Relaxed structures: GaSb/In0.75Al0.0625Ga0.1875As on GaSb(001)

Each layer is strained to the substrate's lattice, and an alloy is one quasirandom cell.

Bulk In0.75Al0.0625Ga0.1875As, strained in its (001) plane (1 Al, 16 As, 3 Ga and 12 In atoms), relaxed in r2SCAN+rVV10:
32
Lattice="8.6394 0 0 0 8.6394 0 0 0 11.6736" pbc="T T T"
Al 4.372 4.335 0.756
In 8.587 4.338 0.758
In 4.376 8.622 0.754
In 8.578 8.619 0.756
As 2.26 4.333 2.071
As 2.158 8.634 2.158
As 6.383 4.32 2.264
As 6.475 0.003 2.353
In 2.175 2.184 3.619
Ga 6.459 2.179 3.638
In 2.175 6.461 3.611
Ga 6.459 6.463 3.625
As 8.529 2.17 5.022
As 4.417 6.482 5.019
As 8.539 6.47 4.988
As 4.426 2.16 5.053
In 4.379 4.34 6.541
In 8.582 4.339 6.533
In 4.376 8.62 6.549
In 8.578 8.619 6.54
As 2.167 0 7.995
As 2.16 4.321 7.965
As 6.481 4.418 8.117
As 6.468 8.535 8.147
In 2.187 2.178 9.503
In 6.463 2.173 9.52
In 2.182 6.463 9.504
Ga 6.462 6.457 9.528
As 8.536 6.477 10.887
As -0.001 2.159 10.97
As 4.428 6.38 10.977
As 4.333 2.261 11.06

A superlattice of the two layers (2 Al, 24 As, 29 Ga, 17 In and 24 Sb atoms), relaxed in r2SCAN:
96
Lattice="8.6394 0 0 0 8.6394 0 0 0 35.8487" pbc="T T T"
Ga 4.36 0.005 0.743
Ga 8.597 0.005 0.702
Ga 8.597 4.316 0.734
Ga 4.36 4.316 0.755
Sb 2.15 0.002 2.21
Sb 2.154 4.319 2.225
Sb 6.489 0.004 2.296
Sb 6.484 4.317 2.312
Ga 2.156 2.158 3.762
Ga 6.485 2.158 3.819
Ga 2.156 6.483 3.76
Ga 6.484 6.484 3.814
Sb 0.014 2.159 5.325
Sb 4.307 2.158 5.318
Sb 0.014 6.482 5.322
Sb 4.308 6.483 5.315
Ga 4.314 4.321 6.85
Ga 0.009 0 6.853
Ga 4.314 0 6.851
Ga 0.009 4.321 6.852
Sb 2.161 0 8.386
Sb 6.482 0 8.374
Sb 2.16 4.321 8.39
Sb 6.483 4.32 8.378
Ga 2.16 2.157 9.916
Ga 6.485 2.157 9.912
Ga 2.16 6.483 9.916
Ga 6.485 6.483 9.912
Sb 4.321 2.158 11.437
Sb 4.321 6.483 11.437
Sb 0.005 2.152 11.452
Sb 0.005 6.489 11.451
Ga 0.006 0 13.007
Ga 4.318 0 12.971
Ga 0.006 4.321 12.969
Ga 4.318 4.321 12.96
Sb 2.184 -0.001 14.536
Sb 6.46 -0.001 14.513
Sb 2.166 4.32 14.499
Sb 6.478 4.321 14.474
Ga 6.458 2.179 16.018
Ga 6.458 6.462 16.023
Ga 2.189 2.177 16.056
Ga 2.189 6.462 16.059
Sb 8.623 2.159 17.506
Sb 8.624 6.48 17.515
Sb 4.346 2.254 17.601
Sb 4.344 6.386 17.609
In 4.368 0.005 19.249
In 8.585 0.004 19.258
Al 4.36 4.314 19.28
In 8.593 4.314 19.253
As 2.253 4.307 20.599
As 2.158 0.015 20.677
As 6.389 4.315 20.768
As 6.473 0.005 20.85
In 2.172 6.464 22.116
Ga 6.458 6.466 22.138
In 2.173 2.178 22.167
Ga 6.458 2.175 22.16
As 4.413 6.48 23.532
As 8.539 6.468 23.504
As 4.432 2.159 23.584
As 8.522 2.169 23.555
In 4.378 4.343 25.069
In 8.579 4.342 25.062
In 4.376 8.616 25.077
In 8.575 8.615 25.069
As 2.165 0 26.526
As 2.159 4.321 26.497
As 6.48 4.419 26.649
As 6.466 8.533 26.678
In 2.184 2.177 28.041
In 2.179 6.463 28.04
In 6.463 2.172 28.056
Ga 6.46 6.457 28.062
As 8.532 6.478 29.425
As 8.636 2.156 29.515
As 4.429 6.381 29.513
As 4.333 2.259 29.6
Al 4.372 4.338 30.968
In 8.581 4.341 30.975
In 4.377 8.618 30.974
In 8.572 8.614 30.98
As 2.262 4.346 32.279
As 2.157 8.62 32.377
As 6.376 4.324 32.488
As 6.471 8.637 32.589
In 2.176 2.188 33.806
Ga 6.454 2.183 33.864
In 2.176 6.456 33.85
Ga 6.454 6.458 33.873
As 8.547 2.183 35.231
As 8.54 6.458 35.249
As 4.404 2.166 35.278
As 4.412 6.476 35.296
